Relaxed structures from a DFT study of cyclo[CH2CH2CH2CH2CH2CH] adsorbed on Al-terminated γ-TiAl(110)

They can include metastable forms and reference structures, such as a clean host or a free molecule. Learned potentials proposed many of the starting structures, and made any amorphous part.

A slab (Al48C6H11Ti36), relaxed in rev-vdW-DF2 with the first 48 atoms held:
101
Lattice="12.1905 0 0 -4.0635 11.2331 0 0 0 27.5" pbc="T T F"
Al 0 1.404 6
Al 4.064 1.404 6
Al 8.127 1.404 6
Al 0 4.212 6
Al 4.064 4.212 6
Al 8.127 4.212 6
Al 0 7.021 6
Al 4.064 7.021 6
Al 8.127 7.021 6
Al 0 9.829 6
Al 4.064 9.829 6
Al 8.127 9.829 6
Ti 2.032 0 7.404
Ti 6.095 0 7.404
Ti 10.159 0 7.404
Ti 2.032 2.808 7.404
Ti 6.095 2.808 7.404
Ti 10.159 2.808 7.404
Ti -2.032 5.617 7.404
Ti 2.032 5.617 7.404
Ti 6.095 5.617 7.404
Ti -2.032 8.425 7.404
Ti 2.032 8.425 7.404
Ti 6.095 8.425 7.404
Al 0 1.404 8.808
Al 4.064 1.404 8.808
Al 8.127 1.404 8.808
Al 0 4.212 8.808
Al 4.064 4.212 8.808
Al 8.127 4.212 8.808
Al 0 7.021 8.808
Al 4.064 7.021 8.808
Al 8.127 7.021 8.808
Al 0 9.829 8.808
Al 4.064 9.829 8.808
Al 8.127 9.829 8.808
Ti 2.032 0 10.212
Ti 6.095 0 10.212
Ti 10.159 0 10.212
Ti 2.032 2.808 10.212
Ti 6.095 2.808 10.212
Ti 10.159 2.808 10.212
Ti -2.032 5.617 10.212
Ti 2.032 5.617 10.212
Ti 6.095 5.617 10.212
Ti -2.032 8.425 10.212
Ti 2.032 8.425 10.212
Ti 6.095 8.425 10.212
Al 0 1.411 11.637
Al 4.066 1.413 11.64
Al 8.125 1.391 11.619
Al -0.006 4.212 11.643
Al 4.07 4.211 11.644
Al 8.129 4.212 11.641
Al -0.001 7.014 11.638
Al 4.064 7.012 11.638
Al 8.128 7.033 11.618
Al -0.001 9.829 11.633
Al 4.06 9.823 11.632
Al 8.13 9.834 11.633
Ti 2.037 0.012 13.049
Ti 10.133 2.803 13.036
Ti 6.128 5.619 13.048
Ti 10.13 5.624 13.042
Ti -2.023 8.429 13.041
Ti 2.027 8.412 13.048
Ti 6.088 8.426 13.037
Ti 2.019 11.228 13.038
Ti 6.1 11.229 13.038
Ti 2.028 2.818 13.071
Ti 6.136 2.807 13.055
Ti 2.033 5.606 13.071
Al 8.12 1.361 14.331
Al 8.128 7.058 14.336
Al -0.016 1.411 14.37
Al 4.079 1.415 14.369
Al -0.058 4.212 14.385
Al 4.111 4.211 14.381
Al -0.015 7.011 14.37
Al 4.077 7.015 14.369
Al -0.001 9.828 14.369
Al 4.06 9.819 14.358
Al 8.13 9.835 14.359
Al 8.117 4.228 14.722
H 9.093 3.163 16.731
C 8.377 4.01 16.739
H 5.788 5.113 16.738
H 7.772 6.787 16.736
H 6.589 2.763 16.944
H 9.932 5.541 16.883
C 7.108 3.574 17.487
C 9.054 5.188 17.454
C 6.148 4.743 17.718
C 8.093 6.349 17.71
H 5.259 4.406 18.276
H 8.602 7.164 18.25
H 9.443 4.846 18.436
H 7.389 3.151 18.475
C 6.835 5.897 18.453
H 6.139 6.743 18.58
H 7.119 5.565 19.469

A slab (Al48C6H11Ti36), relaxed in rev-vdW-DF2 with the first 48 atoms held:
101
Lattice="12.1905 0 0 -4.0635 11.2331 0 0 0 27.5" pbc="T T F"
Al 0 1.404 6
Al 4.064 1.404 6
Al 8.127 1.404 6
Al 0 4.212 6
Al 4.064 4.212 6
Al 8.127 4.212 6
Al 0 7.021 6
Al 4.064 7.021 6
Al 8.127 7.021 6
Al 0 9.829 6
Al 4.064 9.829 6
Al 8.127 9.829 6
Ti 2.032 0 7.404
Ti 6.095 0 7.404
Ti 10.159 0 7.404
Ti 2.032 2.808 7.404
Ti 6.095 2.808 7.404
Ti 10.159 2.808 7.404
Ti -2.032 5.617 7.404
Ti 2.032 5.617 7.404
Ti 6.095 5.617 7.404
Ti -2.032 8.425 7.404
Ti 2.032 8.425 7.404
Ti 6.095 8.425 7.404
Al 0 1.404 8.808
Al 4.064 1.404 8.808
Al 8.127 1.404 8.808
Al 0 4.212 8.808
Al 4.064 4.212 8.808
Al 8.127 4.212 8.808
Al 0 7.021 8.808
Al 4.064 7.021 8.808
Al 8.127 7.021 8.808
Al 0 9.829 8.808
Al 4.064 9.829 8.808
Al 8.127 9.829 8.808
Ti 2.032 0 10.212
Ti 6.095 0 10.212
Ti 10.159 0 10.212
Ti 2.032 2.808 10.212
Ti 6.095 2.808 10.212
Ti 10.159 2.808 10.212
Ti -2.032 5.617 10.212
Ti 2.032 5.617 10.212
Ti 6.095 5.617 10.212
Ti -2.032 8.425 10.212
Ti 2.032 8.425 10.212
Ti 6.095 8.425 10.212
Al 0.001 1.418 11.621
Al 4.063 1.397 11.637
Al 8.127 1.397 11.637
Al 0.004 4.219 11.632
Al 4.064 4.213 11.633
Al 8.123 4.206 11.632
Al -0.001 7.028 11.639
Al 4.064 7.028 11.637
Al 8.126 7.008 11.621
Al -0.006 9.828 11.643
Al 4.069 9.829 11.643
Al 8.127 9.83 11.642
Ti 2.002 0.007 13.041
Ti 10.186 0.007 13.04
Ti 2.044 2.816 13.039
Ti 6.09 2.797 13.049
Ti 10.153 2.812 13.039
Ti -2.027 5.613 13.039
Ti 6.086 5.611 13.039
Ti -2.064 8.42 13.043
Ti 6.124 8.419 13.039
Ti 2.037 5.63 13.05
Ti 2.031 8.435 13.072
Ti 2.031 11.223 13.072
Al 0.005 1.444 14.335
Al 8.127 6.983 14.341
Al 4.049 1.395 14.368
Al 8.14 1.398 14.37
Al 0.005 4.222 14.359
Al 4.065 4.214 14.369
Al 8.122 4.205 14.36
Al -0.016 7.028 14.371
Al 4.081 7.031 14.37
Al -0.057 9.828 14.385
Al 4.12 9.829 14.386
Al 8.129 9.83 14.688
C 8.094 9.853 16.719
H 6.495 8.378 16.928
H -2.316 11.103 16.921
H 8.131 7.706 17.04
H -2.007 9.366 17.026
H 7.409 10.695 16.956
C 7.503 8.579 17.332
C -2.722 10.159 17.327
C 7.455 8.637 18.866
C -2.769 10.223 18.86
H -2.675 8.096 19.223
H 6.748 9.432 19.167
H -3.395 11.083 19.164
H 7.061 7.69 19.271
H -1.759 10.407 19.264
C 8.836 8.939 19.451
H 8.781 9.009 20.549

A slab (Al48C6H11Ti36), relaxed in rev-vdW-DF2 with the first 48 atoms held:
101
Lattice="12.1905 0 0 -4.0635 11.2331 0 0 0 27.5" pbc="T T F"
Al 0 1.404 6
Al 4.064 1.404 6
Al 8.127 1.404 6
Al 0 4.212 6
Al 4.064 4.212 6
Al 8.127 4.212 6
Al 0 7.021 6
Al 4.064 7.021 6
Al 8.127 7.021 6
Al 0 9.829 6
Al 4.064 9.829 6
Al 8.127 9.829 6
Ti 2.032 0 7.404
Ti 6.095 0 7.404
Ti 10.159 0 7.404
Ti 2.032 2.808 7.404
Ti 6.095 2.808 7.404
Ti 10.159 2.808 7.404
Ti -2.032 5.617 7.404
Ti 2.032 5.617 7.404
Ti 6.095 5.617 7.404
Ti -2.032 8.425 7.404
Ti 2.032 8.425 7.404
Ti 6.095 8.425 7.404
Al 0 1.404 8.808
Al 4.064 1.404 8.808
Al 8.127 1.404 8.808
Al 0 4.212 8.808
Al 4.064 4.212 8.808
Al 8.127 4.212 8.808
Al 0 7.021 8.808
Al 4.064 7.021 8.808
Al 8.127 7.021 8.808
Al 0 9.829 8.808
Al 4.064 9.829 8.808
Al 8.127 9.829 8.808
Ti 2.032 0 10.212
Ti 6.095 0 10.212
Ti 10.159 0 10.212
Ti 2.032 2.808 10.212
Ti 6.095 2.808 10.212
Ti 10.159 2.808 10.212
Ti -2.032 5.617 10.212
Ti 2.032 5.617 10.212
Ti 6.095 5.617 10.212
Ti -2.032 8.425 10.212
Ti 2.032 8.425 10.212
Ti 6.095 8.425 10.212
Al 0.002 1.416 11.622
Al 4.061 1.395 11.638
Al 8.127 1.397 11.637
Al 0.004 4.218 11.633
Al 4.064 4.211 11.633
Al 8.125 4.207 11.633
Al -0.001 7.028 11.638
Al 4.064 7.027 11.637
Al 8.127 7.008 11.622
Al -0.007 9.828 11.643
Al 4.069 9.829 11.641
Al 8.125 9.829 11.643
Ti 10.184 0.007 13.038
Ti 2.043 2.811 13.041
Ti 6.09 2.797 13.048
Ti 10.155 2.811 13.038
Ti -2.025 5.614 13.04
Ti 2.038 5.627 13.048
Ti 6.084 5.611 13.039
Ti 6.12 8.417 13.038
Ti 1.994 0.001 13.054
Ti -2.069 8.422 13.053
Ti 2.033 8.434 13.066
Ti 2.033 11.224 13.068
Al 0.003 1.441 14.343
Al 8.123 6.982 14.34
Al 4.05 1.394 14.367
Al 8.141 1.396 14.37
Al 0.006 4.22 14.36
Al 4.065 4.212 14.369
Al 8.124 4.204 14.36
Al -0.011 7.026 14.366
Al 4.079 7.031 14.37
Al -0.039 9.827 14.374
Al 4.119 9.829 14.379
Al 8.167 9.828 14.726
H -1.983 8.396 16.674
C 7.792 9.838 16.738
H 6.685 9.893 16.717
H -1.853 11.037 16.688
H 7.843 7.656 16.933
H -0.064 0.77 16.953
C 8.209 8.556 17.471
C -3.857 11.065 17.483
C -2.467 8.471 17.666
C -2.342 10.998 17.68
H 2.077 0.646 18.24
H -2.201 7.553 18.217
C -1.929 9.707 18.393
H 7.717 8.518 18.465
H -0.831 9.652 18.479
H 7.846 11.142 18.477
H -2.324 9.721 19.426

A slab (Al48C6H11Ti36), relaxed in rev-vdW-DF2 with the first 48 atoms held:
101
Lattice="12.1905 0 0 -4.0635 11.2331 0 0 0 27.5" pbc="T T F"
Al 0 1.404 6
Al 4.064 1.404 6
Al 8.127 1.404 6
Al 0 4.212 6
Al 4.064 4.212 6
Al 8.127 4.212 6
Al 0 7.021 6
Al 4.064 7.021 6
Al 8.127 7.021 6
Al 0 9.829 6
Al 4.064 9.829 6
Al 8.127 9.829 6
Ti 2.032 0 7.404
Ti 6.095 0 7.404
Ti 10.159 0 7.404
Ti 2.032 2.808 7.404
Ti 6.095 2.808 7.404
Ti 10.159 2.808 7.404
Ti -2.032 5.617 7.404
Ti 2.032 5.617 7.404
Ti 6.095 5.617 7.404
Ti -2.032 8.425 7.404
Ti 2.032 8.425 7.404
Ti 6.095 8.425 7.404
Al 0 1.404 8.808
Al 4.064 1.404 8.808
Al 8.127 1.404 8.808
Al 0 4.212 8.808
Al 4.064 4.212 8.808
Al 8.127 4.212 8.808
Al 0 7.021 8.808
Al 4.064 7.021 8.808
Al 8.127 7.021 8.808
Al 0 9.829 8.808
Al 4.064 9.829 8.808
Al 8.127 9.829 8.808
Ti 2.032 0 10.212
Ti 6.095 0 10.212
Ti 10.159 0 10.212
Ti 2.032 2.808 10.212
Ti 6.095 2.808 10.212
Ti 10.159 2.808 10.212
Ti -2.032 5.617 10.212
Ti 2.032 5.617 10.212
Ti 6.095 5.617 10.212
Ti -2.032 8.425 10.212
Ti 2.032 8.425 10.212
Ti 6.095 8.425 10.212
Al -0.003 1.398 11.633
Al 4.067 1.41 11.633
Al 8.127 1.404 11.633
Al -0.001 4.199 11.62
Al 4.063 4.22 11.638
Al 8.127 4.22 11.637
Al 0 7.021 11.642
Al 4.058 7.02 11.643
Al 8.132 7.021 11.643
Al 0.002 9.842 11.622
Al 4.063 9.822 11.637
Al 8.127 9.822 11.638
Ti 2.026 0.004 13.039
Ti 6.107 0.007 13.04
Ti 2.037 2.804 13.039
Ti 6.101 2.821 13.05
Ti 10.148 2.803 13.038
Ti -2.004 5.612 13.037
Ti 2 5.61 13.042
Ti -2.005 8.431 13.042
Ti 2.002 8.431 13.042
Ti 6.09 11.221 13.049
Ti 6.095 5.626 13.072
Ti 6.095 8.414 13.071
Al -0.002 4.174 14.339
Al 0.006 9.866 14.338
Al -0.006 1.396 14.36
Al 4.069 1.413 14.36
Al 8.129 1.405 14.369
Al 4.048 4.219 14.37
Al 8.145 4.222 14.369
Al 4.007 7.019 14.383
Al 8.182 7.021 14.385
Al 4.049 9.819 14.369
Al 8.14 9.822 14.37
Al 0 7.022 14.689
C -0.01 6.998 16.722
H -1.815 5.779 16.91
H 1.944 7.949 16.934
H -0.306 4.86 16.97
H 1.983 6.182 16.967
H -0.552 7.927 17.001
C -0.784 5.81 17.304
C 1.403 7.062 17.313
C -0.799 5.817 18.839
C 1.393 7.071 18.849
H 1.154 4.941 19.128
H -1.334 4.93 19.218
H -1.365 6.702 19.184
H 2.426 7.075 19.235
H 0.916 8.005 19.199
C 0.621 5.871 19.404
H 0.597 5.904 20.505

A slab (Al48C6H11Ti36), relaxed in rev-vdW-DF2 with the first 48 atoms held:
101
Lattice="12.1905 0 0 -4.0635 11.2331 0 0 0 27.5" pbc="T T F"
Al 0 1.404 6
Al 4.064 1.404 6
Al 8.127 1.404 6
Al 0 4.212 6
Al 4.064 4.212 6
Al 8.127 4.212 6
Al 0 7.021 6
Al 4.064 7.021 6
Al 8.127 7.021 6
Al 0 9.829 6
Al 4.064 9.829 6
Al 8.127 9.829 6
Ti 2.032 0 7.404
Ti 6.095 0 7.404
Ti 10.159 0 7.404
Ti 2.032 2.808 7.404
Ti 6.095 2.808 7.404
Ti 10.159 2.808 7.404
Ti -2.032 5.617 7.404
Ti 2.032 5.617 7.404
Ti 6.095 5.617 7.404
Ti -2.032 8.425 7.404
Ti 2.032 8.425 7.404
Ti 6.095 8.425 7.404
Al 0 1.404 8.808
Al 4.064 1.404 8.808
Al 8.127 1.404 8.808
Al 0 4.212 8.808
Al 4.064 4.212 8.808
Al 8.127 4.212 8.808
Al 0 7.021 8.808
Al 4.064 7.021 8.808
Al 8.127 7.021 8.808
Al 0 9.829 8.808
Al 4.064 9.829 8.808
Al 8.127 9.829 8.808
Ti 2.032 0 10.212
Ti 6.095 0 10.212
Ti 10.159 0 10.212
Ti 2.032 2.808 10.212
Ti 6.095 2.808 10.212
Ti 10.159 2.808 10.212
Ti -2.032 5.617 10.212
Ti 2.032 5.617 10.212
Ti 6.095 5.617 10.212
Ti -2.032 8.425 10.212
Ti 2.032 8.425 10.212
Ti 6.095 8.425 10.212
Al 0.002 1.41 11.633
Al 4.064 1.405 11.633
Al 8.123 1.398 11.633
Al 0 4.219 11.637
Al 4.066 4.221 11.638
Al 8.125 4.201 11.622
Al -0.006 7.02 11.641
Al 4.07 7.021 11.643
Al 8.13 7.021 11.643
Al -0.001 9.823 11.637
Al 4.065 9.821 11.638
Al 8.127 9.841 11.622
Ti 2.043 0.005 13.039
Ti 10.152 0.002 13.039
Ti 2.036 2.819 13.048
Ti 6.084 2.805 13.041
Ti 10.163 2.805 13.037
Ti 10.134 5.61 13.038
Ti -2.057 8.432 13.039
Ti 2.026 11.223 13.048
Ti 2.03 5.626 13.067
Ti 6.133 5.615 13.054
Ti 2.032 8.416 13.067
Ti 6.133 8.427 13.053
Al 8.125 4.176 14.342
Al 8.129 9.867 14.341
Al 0.002 1.412 14.36
Al 4.063 1.405 14.369
Al 8.122 1.397 14.36
Al -0.015 4.22 14.37
Al 4.076 4.222 14.367
Al -0.055 7.02 14.379
Al 4.103 7.022 14.374
Al -0.015 9.818 14.37
Al 4.075 9.824 14.366
Al 8.088 7.021 14.727
H 5.962 5.728 16.687
C 8.46 7.024 16.739
H 9.568 7.012 16.718
H 5.989 8.374 16.678
H 8.322 9.203 16.936
H 8.275 4.85 16.954
C 7.967 5.776 17.483
C 7.994 8.288 17.473
C 6.45 5.784 17.679
C 6.477 8.314 17.671
H 6.129 4.889 18.238
H 6.176 9.219 18.224
C 5.987 7.056 18.395
H 8.455 5.718 18.479
H 4.887 7.068 18.48
H 8.485 8.345 18.467
H 6.382 7.055 19.428
